Relaxed structures from a DFT study of Sn on Ge's site at the 30° Shockley partial in Ge (Fd-3m)

They can include metastable forms and reference structures, such as a clean host or a free molecule. Learned potentials proposed many of the starting structures, and made any amorphous part.

The defect in the dipole's cell (Ge575Sn, charge -2), relaxed in r2SCAN:
576
Lattice="21.4749 -19.7064 0.976 20.3655 19.7064 -0.8394 0 0 16.0607" pbc="T T T"
Ge 12.519 9.414 -0.334
Ge 28.772 10.253 -0.279
Ge 17.226 6.142 -0.156
Ge 26.493 6.965 -0.193
Ge 26.473 9.414 -0.198
Ge 14.857 10.233 -0.205
Ge 14.889 12.703 -0.183
Ge 21.943 2.86 -0.052
Ge 17.281 3.684 -0.086
Ge 24.245 3.686 -0.083
Ge 24.189 6.14 -0.136
Ge 19.547 6.958 -0.129
Ge 19.529 9.417 -0.141
Ge 21.848 10.234 -0.14
Ge 21.857 12.692 -0.109
Ge 17.227 13.519 -0.115
Ge 24.172 13.514 -0.139
Ge 24.212 15.97 -0.069
Ge 17.295 15.981 -0.03
Ge 19.632 16.809 -0.01
Ge 19.745 -0.418 0.087
Ge 15.2 0.402 0.08
Ge 22.043 0.404 0.061
Ge 12.936 -0.433 0.167
Ge 12.971 -2.902 0.294
Ge 26.886 -2.862 0.252
Ge 29.316 -6.98 0.418
Sn 31.681 -3.576 0.43
Ge 10.748 -6.302 0.462
Ge 31.668 -6.209 0.529
Ge 10.742 -3.896 0.463
Ge 8.412 -7.024 0.585
Ge 6.146 -2.897 0.706
Ge 34.173 -2.796 0.917
Ge 6.202 -0.413 0.878
Ge 3.946 0.426 0.977
Ge 41.298 -0.426 1.113
Ge 39.014 0.417 1.175
Ge 4.229 2.883 1.191
Ge 6.597 3.682 1.27
Ge 34.303 -0.356 1.362
Ge 6.646 6.148 1.363
Ge 34.563 3.769 1.495
Ge 34.584 6.207 1.539
Ge 8.996 6.934 1.579
Ge 32.259 2.993 1.715
Ge 29.958 7.011 1.67
Ge 29.945 9.449 1.695
Ge 11.354 10.247 1.656
Ge 9.6 -0.653 1.799
Ge 11.438 2.805 1.757
Ge 13.756 3.664 1.844
Ge 13.713 6.129 1.753
Ge 27.666 6.158 1.8
Ge 16.041 6.956 1.836
Ge 16.033 9.421 1.816
Ge 25.315 10.229 1.821
Ge 25.317 12.677 1.847
Ge 18.46 2.861 1.944
Ge 25.418 2.867 1.923
Ge 20.771 3.68 1.946
Ge 27.709 3.706 1.853
Ge 20.714 6.136 1.887
Ge 23.026 6.956 1.874
Ge 23.004 9.41 1.863
Ge 18.361 10.237 1.864
Ge 18.381 12.698 1.895
Ge 20.706 13.518 1.91
Ge 30.077 -0.37 2.021
Ge 25.55 0.412 2.01
Ge 20.763 15.977 1.989
Ge 23.083 16.807 1.964
Ge 16.287 -0.422 2.14
Ge 23.251 -0.418 2.055
Ge 11.75 0.381 2.148
Ge 18.586 0.407 2.094
Ge 18.763 -16.817 2.189
Ge 21.085 -15.988 2.165
Ge 21.137 -13.529 2.243
Ge 21.065 -3.691 2.203
Ge 16.42 -2.878 2.227
Ge 23.375 -2.872 2.206
Ge 16.525 -12.687 2.306
Ge 23.463 -12.711 2.258
Ge 16.525 -10.238 2.331
Ge 23.48 -10.249 2.288
Ge 18.836 -9.42 2.289
Ge 25.808 -9.435 2.337
Ge 18.814 -6.966 2.277
Ge 25.8 -6.969 2.315
Ge 21.126 -6.147 2.264
Ge 14.129 -3.714 2.298
Ge 28.056 -3.677 2.322
Ge 14.174 -6.166 2.35
Ge 28.13 -6.146 2.399
Ge 9.584 -3.01 2.438
Ge 32.247 0.634 2.355
Ge 30.493 -10.288 2.508
Ge 11.896 -9.46 2.457
Ge 11.883 -7.022 2.482
Ge 30.342 -2.778 2.489
Ge 32.853 -6.982 2.587
Ge 7.258 -6.218 2.614
Ge 7.281 -3.78 2.659
Ge 35.198 -6.169 2.791
Ge 7.574 0.374 2.801
Ge 35.283 -3.701 2.91
Ge 37.638 -2.897 2.977
Ge 2.833 -0.428 2.979
Ge 0.548 0.415 3.041
Ge 37.904 -0.435 3.181
Ge 35.655 0.421 3.288
Ge 7.799 2.824 3.257
Ge 35.704 2.899 3.452
Ge 10.175 6.073 3.623
Ge 33.429 7.013 3.567
Ge 10.169 3.578 3.693
Ge 31.099 3.885 3.688
Ge 31.093 6.291 3.689
Ge 12.513 6.926 3.737
Ge 12.521 9.407 3.69
Ge 28.79 10.236 3.735
Ge 26.504 6.971 3.819
Ge 26.479 9.42 3.816
Ge 14.855 10.237 3.813
Ge 14.878 12.71 3.84
Ge 14.952 2.851 3.895
Ge 28.862 2.91 3.864
Ge 17.273 3.677 3.932
Ge 24.253 3.685 3.93
Ge 17.219 6.137 3.861
Ge 24.2 6.14 3.876
Ge 19.541 6.956 3.887
Ge 19.528 9.415 3.873
Ge 21.847 10.235 3.875
Ge 21.864 12.694 3.904
Ge 17.22 13.518 3.909
Ge 24.182 13.515 3.873
Ge 24.232 15.973 3.941
Ge 28.895 0.447 3.995
Ge 21.951 2.862 3.961
Ge 17.291 15.979 4.005
Ge 19.623 16.808 4.017
Ge 19.794 -0.415 4.089
Ge 26.637 -0.412 4.071
Ge 15.073 0.399 4.129
Ge 22.092 0.407 4.063
Ge 22.217 -16.82 4.164
Ge 17.639 -15.975 4.224
Ge 24.555 -15.991 4.185
Ge 17.593 -3.698 4.232
Ge 24.541 -3.695 4.243
Ge 19.893 -2.871 4.201
Ge 12.767 -0.46 4.245
Ge 17.673 -13.52 4.292
Ge 24.618 -13.53 4.268
Ge 19.987 -12.701 4.262
Ge 26.957 -12.719 4.336
Ge 19.994 -10.244 4.292
Ge 15.368 -9.423 4.35
Ge 22.312 -9.428 4.294
Ge 15.346 -6.974 4.344
Ge 22.292 -6.97 4.28
Ge 17.651 -6.151 4.287
Ge 24.613 -6.154 4.307
Ge 12.973 -2.906 4.317
Ge 26.848 -2.863 4.284
Ge 13.069 -10.263 4.431
Ge 26.985 -10.248 4.358
Ge 29.336 -6.951 4.433
Ge 29.325 -9.435 4.486
Ge 10.701 -6.173 4.487
Ge 31.673 -6.093 4.539
Ge 10.685 -3.711 4.495
Ge 31.688 -3.596 4.49
Ge 8.409 -7.024 4.602
Ge 6.189 -2.926 4.711
Ge 6.401 -0.461 4.824
Ge 34.084 -2.853 4.897
Ge 4.099 0.406 4.942
Ge 32.315 0.635 4.921
Ge 41.233 -0.426 5.176
Ge 4.252 2.876 5.195
Ge 34.458 -0.418 5.258
Ge 38.949 0.415 5.251
Ge 6.611 3.676 5.265
Ge 6.657 6.146 5.367
Ge 34.584 3.781 5.479
Ge 34.591 6.216 5.549
Ge 32.291 2.988 5.594
Ge 9.002 6.937 5.589
Ge 29.953 7.018 5.737
Ge 29.944 9.454 5.738
Ge 11.347 10.269 5.662
Ge 11.405 2.789 5.789
Ge 13.703 6.116 5.776
Ge 27.658 6.168 5.826
Ge 16.031 9.415 5.83
Ge 25.313 10.226 5.836
Ge 30.26 -0.367 5.906
Ge 25.411 2.87 5.947
Ge 13.738 3.646 5.867
Ge 27.698 3.719 5.867
Ge 20.716 6.137 5.898
Ge 16.034 6.949 5.853
Ge 23.028 6.955 5.883
Ge 23.004 9.409 5.876
Ge 18.361 10.231 5.88
Ge 18.385 12.692 5.908
Ge 25.311 12.674 5.868
Ge 20.711 13.516 5.922
Ge 18.465 2.862 5.956
Ge 20.774 3.681 5.958
Ge 20.774 15.975 6
Ge 23.096 16.808 5.972
Ge 16.324 -0.425 6.103
Ge 23.221 -0.417 6.105
Ge 18.613 0.408 6.075
Ge 25.511 0.415 6.076
Ge 18.754 -16.817 6.215
Ge 21.077 -15.986 6.189
Ge 21.055 -3.692 6.224
Ge 16.425 -2.88 6.233
Ge 23.361 -2.872 6.229
Ge 21.133 -13.527 6.262
Ge 16.531 -12.683 6.315
Ge 23.458 -12.704 6.277
Ge 16.527 -10.235 6.346
Ge 23.481 -10.243 6.304
Ge 18.837 -9.419 6.306
Ge 18.811 -6.966 6.297
Ge 25.806 -6.961 6.329
Ge 21.122 -6.148 6.282
Ge 14.135 -3.717 6.319
Ge 28.1 -3.661 6.313
Ge 11.579 0.358 6.272
Ge 11.897 -9.463 6.444
Ge 25.811 -9.427 6.354
Ge 11.888 -7.027 6.444
Ge 14.18 -6.169 6.358
Ge 28.138 -6.132 6.408
Ge 30.432 -2.799 6.407
Ge 30.495 -10.283 6.521
Ge 32.84 -6.95 6.592
Ge 7.25 -6.224 6.634
Ge 9.551 -2.998 6.587
Ge 7.259 -3.788 6.706
Ge 35.185 -6.157 6.817
Ge 35.233 -3.686 6.922
Ge 2.902 -0.425 6.936
Ge 7.389 0.412 6.927
Ge 37.594 -2.886 6.991
Ge 0.617 0.416 7.011
Ge 37.747 -0.417 7.243
Ge 9.529 -0.647 7.263
Ge 7.762 2.846 7.291
Ge 35.445 0.45 7.362
Ge 35.655 2.916 7.473
Ge 10.167 6.079 7.642
Ge 33.431 7.015 7.581
Ge 10.15 3.587 7.717
Ge 31.155 3.702 7.684
Ge 31.14 6.164 7.694
Ge 12.517 9.42 7.697
Ge 12.505 6.936 7.75
Ge 26.49 6.971 7.838
Ge 26.472 9.418 7.833
Ge 14.856 10.236 7.825
Ge 28.772 10.254 7.751
Ge 14.885 12.707 7.848
Ge 29.072 0.453 7.932
Ge 14.968 2.847 7.905
Ge 28.866 2.899 7.862
Ge 17.281 3.684 7.944
Ge 24.242 3.688 7.947
Ge 17.226 6.142 7.875
Ge 24.187 6.141 7.894
Ge 19.547 6.957 7.901
Ge 19.53 9.415 7.889
Ge 21.849 10.233 7.891
Ge 21.858 12.691 7.922
Ge 17.224 13.519 7.916
Ge 24.172 13.513 7.891
Ge 26.765 -0.41 8.048
Ge 21.941 2.861 7.979
Ge 17.289 15.981 8.001
Ge 24.215 15.97 7.961
Ge 19.629 16.809 8.021
Ge 19.742 -0.418 8.117
Ge 15.201 0.4 8.11
Ge 22.039 0.406 8.09
Ge 22.233 -16.818 8.172
Ge 17.613 -15.983 8.243
Ge 24.569 -15.992 8.189
Ge 24.561 -3.688 8.246
Ge 19.879 -2.872 8.22
Ge 12.935 -0.433 8.197
Ge 17.66 -13.525 8.31
Ge 24.625 -13.531 8.276
Ge 19.979 -12.705 8.279
Ge 26.965 -12.725 8.346
Ge 19.994 -10.246 8.307
Ge 22.314 -9.427 8.309
Ge 22.298 -6.967 8.294
Ge 17.639 -6.15 8.305
Ge 24.62 -6.149 8.32
Ge 17.58 -3.695 8.251
Ge 12.971 -2.902 8.325
Ge 26.883 -2.863 8.281
Ge 26.988 -10.253 8.37
Ge 13.051 -10.245 8.448
Ge 15.361 -9.429 8.366
Ge 15.334 -6.979 8.363
Ge 29.331 -6.948 8.447
Ge 29.325 -9.433 8.5
Ge 10.749 -6.302 8.492
Ge 10.742 -3.896 8.493
Ge 31.673 -3.592 8.482
Ge 8.412 -7.023 8.616
Ge 31.667 -6.088 8.56
Ge 6.149 -2.897 8.736
Ge 34.044 -2.837 8.931
Ge 6.203 -0.413 8.908
Ge 3.947 0.426 9.008
Ge 41.297 -0.426 9.144
Ge 39.012 0.417 9.206
Ge 4.23 2.884 9.221
Ge 6.597 3.684 9.3
Ge 34.27 -0.386 9.383
Ge 6.647 6.151 9.392
Ge 34.562 3.77 9.524
Ge 34.584 6.208 9.569
Ge 8.996 6.938 9.609
Ge 32.257 3.001 9.742
Ge 29.957 7.012 9.699
Ge 29.944 9.45 9.726
Ge 11.349 10.267 9.676
Ge 9.6 -0.653 9.83
Ge 11.437 2.805 9.788
Ge 13.715 6.126 9.78
Ge 27.664 6.162 9.829
Ge 16.034 9.422 9.845
Ge 13.756 3.662 9.873
Ge 27.706 3.711 9.877
Ge 20.713 6.136 9.918
Ge 16.041 6.957 9.866
Ge 23.026 6.956 9.905
Ge 23.004 9.41 9.894
Ge 18.362 10.236 9.894
Ge 25.315 10.23 9.853
Ge 18.381 12.698 9.924
Ge 25.317 12.678 9.878
Ge 20.706 13.518 9.939
Ge 30.089 -0.39 10.025
Ge 25.547 0.412 10.035
Ge 18.46 2.861 9.975
Ge 25.416 2.868 9.951
Ge 20.77 3.681 9.977
Ge 20.768 15.976 10.014
Ge 23.086 16.807 9.992
Ge 23.248 -0.417 10.083
Ge 18.585 0.407 10.125
Ge 18.763 -16.817 10.22
Ge 21.085 -15.987 10.196
Ge 21.061 -3.692 10.232
Ge 23.369 -2.872 10.23
Ge 16.286 -0.422 10.171
Ge 11.75 0.381 10.179
Ge 21.137 -13.529 10.273
Ge 16.525 -12.687 10.336
Ge 23.463 -12.71 10.288
Ge 23.481 -10.249 10.318
Ge 18.836 -9.421 10.319
Ge 18.813 -6.967 10.308
Ge 25.799 -6.969 10.344
Ge 21.125 -6.148 10.294
Ge 14.127 -3.713 10.329
Ge 28.081 -3.678 10.329
Ge 16.419 -2.878 10.259
Ge 16.525 -10.238 10.361
Ge 25.809 -9.434 10.367
Ge 14.173 -6.166 10.381
Ge 28.127 -6.144 10.426
Ge 30.401 -2.817 10.402
Ge 32.241 0.644 10.378
Ge 30.495 -10.283 10.536
Ge 11.896 -9.459 10.487
Ge 11.882 -7.021 10.512
Ge 9.585 -3.01 10.469
Ge 32.846 -6.952 10.604
Ge 7.258 -6.218 10.644
Ge 7.282 -3.78 10.69
Ge 35.195 -6.162 10.822
Ge 7.574 0.374 10.831
Ge 35.246 -3.695 10.92
Ge 37.616 -2.895 10.995
Ge 2.833 -0.428 11.009
Ge 0.549 0.416 11.07
Ge 37.896 -0.436 11.208
Ge 35.639 0.402 11.308
Ge 7.799 2.824 11.286
Ge 35.697 2.887 11.477
Ge 33.428 7.014 11.596
Ge 10.168 3.578 11.724
Ge 31.098 3.887 11.717
Ge 10.175 6.072 11.651
Ge 31.092 6.293 11.719
Ge 12.524 9.403 11.703
Ge 12.514 6.924 11.759
Ge 26.479 9.42 11.847
Ge 14.855 10.239 11.841
Ge 28.789 10.236 11.766
Ge 14.952 2.851 11.925
Ge 28.862 2.905 11.879
Ge 17.219 6.137 11.891
Ge 24.2 6.139 11.907
Ge 19.541 6.956 11.918
Ge 26.505 6.97 11.85
Ge 19.528 9.416 11.903
Ge 21.847 10.235 11.906
Ge 14.879 12.713 11.869
Ge 21.864 12.694 11.934
Ge 17.22 13.519 11.936
Ge 24.182 13.515 11.904
Ge 28.89 0.442 11.993
Ge 21.951 2.862 11.992
Ge 17.273 3.677 11.963
Ge 24.253 3.684 11.96
Ge 17.295 15.98 12.015
Ge 24.232 15.974 11.971
Ge 19.625 16.808 12.037
Ge 19.794 -0.415 12.119
Ge 26.632 -0.412 12.094
Ge 22.092 0.407 12.092
Ge 22.218 -16.819 12.193
Ge 24.556 -15.991 12.215
Ge 19.894 -2.87 12.232
Ge 15.073 0.399 12.16
Ge 17.633 -15.98 12.252
Ge 17.67 -13.524 12.322
Ge 24.618 -13.53 12.298
Ge 19.985 -12.703 12.291
Ge 19.993 -10.245 12.322
Ge 22.312 -9.429 12.323
Ge 22.292 -6.971 12.31
Ge 17.651 -6.15 12.318
Ge 24.613 -6.156 12.336
Ge 17.593 -3.697 12.264
Ge 24.542 -3.697 12.258
Ge 12.972 -2.905 12.348
Ge 26.85 -2.864 12.287
Ge 12.766 -0.46 12.276
Ge 26.957 -12.719 12.366
Ge 26.986 -10.249 12.387
Ge 15.367 -9.422 12.38
Ge 15.346 -6.973 12.375
Ge 13.068 -10.263 12.461
Ge 29.325 -9.436 12.515
Ge 29.336 -6.952 12.458
Ge 10.7 -6.173 12.518
Ge 10.685 -3.711 12.527
Ge 31.689 -3.598 12.458
Ge 8.409 -7.024 12.633
Ge 31.673 -6.094 12.571
Ge 6.189 -2.926 12.741
Ge 34.079 -2.856 12.932
Ge 6.401 -0.461 12.854
Ge 32.31 0.639 12.943
Ge 4.099 0.405 12.972
Ge 41.232 -0.426 13.203
Ge 4.252 2.874 13.224
Ge 34.449 -0.42 13.29
Ge 38.947 0.416 13.277
Ge 6.611 3.673 13.295
Ge 6.656 6.143 13.396
Ge 34.584 3.781 13.505
Ge 32.29 2.989 13.623
Ge 34.591 6.217 13.577
Ge 9.002 6.933 13.618
Ge 11.357 10.245 13.679
Ge 11.405 2.788 13.818
Ge 13.703 6.117 13.803
Ge 29.953 7.016 13.768
Ge 29.944 9.452 13.769
Ge 30.238 -0.335 13.911
Ge 13.737 3.647 13.896
Ge 27.703 3.707 13.893
Ge 20.716 6.137 13.929
Ge 27.66 6.16 13.854
Ge 16.033 6.949 13.883
Ge 23.028 6.955 13.914
Ge 16.031 9.415 13.858
Ge 23.003 9.409 13.907
Ge 18.36 10.232 13.909
Ge 25.313 10.225 13.867
Ge 18.386 12.694 13.936
Ge 25.311 12.673 13.899
Ge 18.466 2.862 13.986
Ge 25.413 2.869 13.977
Ge 20.775 3.681 13.989
Ge 20.712 13.517 13.951
Ge 20.772 15.976 14.026
Ge 23.094 16.808 14
Ge 16.325 -0.424 14.135
Ge 23.223 -0.419 14.134
Ge 18.614 0.408 14.106
Ge 25.513 0.413 14.104
Ge 18.753 -16.817 14.243
Ge 21.077 -15.986 14.218
Ge 21.132 -13.527 14.292
Ge 16.531 -12.683 14.345
Ge 23.458 -12.706 14.307
Ge 23.48 -10.244 14.334
Ge 18.838 -9.419 14.336
Ge 18.812 -6.965 14.328
Ge 21.124 -6.148 14.313
Ge 14.136 -3.717 14.35
Ge 21.062 -3.692 14.253
Ge 28.068 -3.663 14.321
Ge 16.425 -2.879 14.264
Ge 23.371 -2.873 14.254
Ge 30.366 -2.76 14.308
Ge 11.579 0.358 14.303
Ge 16.527 -10.235 14.376
Ge 25.81 -9.43 14.384
Ge 25.807 -6.963 14.359
Ge 14.179 -6.169 14.389
Ge 28.139 -6.137 14.435
Ge 30.496 -10.288 14.549
Ge 11.897 -9.464 14.474
Ge 11.887 -7.028 14.475
Ge 32.851 -6.984 14.608
Ge 9.55 -2.999 14.618
Ge 7.25 -6.224 14.665
Ge 7.257 -3.788 14.737
Ge 35.188 -6.158 14.85
Ge 35.271 -3.684 14.942
Ge 37.621 -2.886 15.006
Ge 2.901 -0.425 14.966
Ge 0.615 0.415 15.039
Ge 7.389 0.411 14.957
Ge 9.529 -0.647 15.293
Ge 37.751 -0.416 15.27
Ge 7.763 2.845 15.32
Ge 35.451 0.462 15.384
Ge 35.658 2.924 15.499
Ge 33.432 7.013 15.611
Ge 10.15 3.585 15.747
Ge 31.157 3.698 15.718
Ge 10.167 6.078 15.671
Ge 31.14 6.161 15.726
Ge 12.506 6.932 15.78
Ge 14.968 2.85 15.936
Ge 28.867 2.895 15.896
Ge 29.069 0.448 15.967
Ge 26.762 -0.409 16.08
Ge 22.231 -16.82 16.202
Ge 24.567 -15.996 16.219
Ge 19.885 -2.872 16.249
Ge 17.616 -15.98 16.272
Ge 17.662 -13.522 16.34
Ge 24.621 -13.536 16.306
Ge 19.98 -12.703 16.309
Ge 19.994 -10.245 16.338
Ge 22.314 -9.426 16.34
Ge 22.299 -6.967 16.324
Ge 17.64 -6.15 16.335
Ge 17.584 -3.695 16.281
Ge 24.564 -3.688 16.278
Ge 26.96 -12.735 16.375
Ge 26.979 -10.267 16.401
Ge 15.361 -9.429 16.396
Ge 15.335 -6.98 16.393
Ge 24.622 -6.149 16.351
Ge 13.051 -10.247 16.478
Ge 29.312 -9.456 16.529
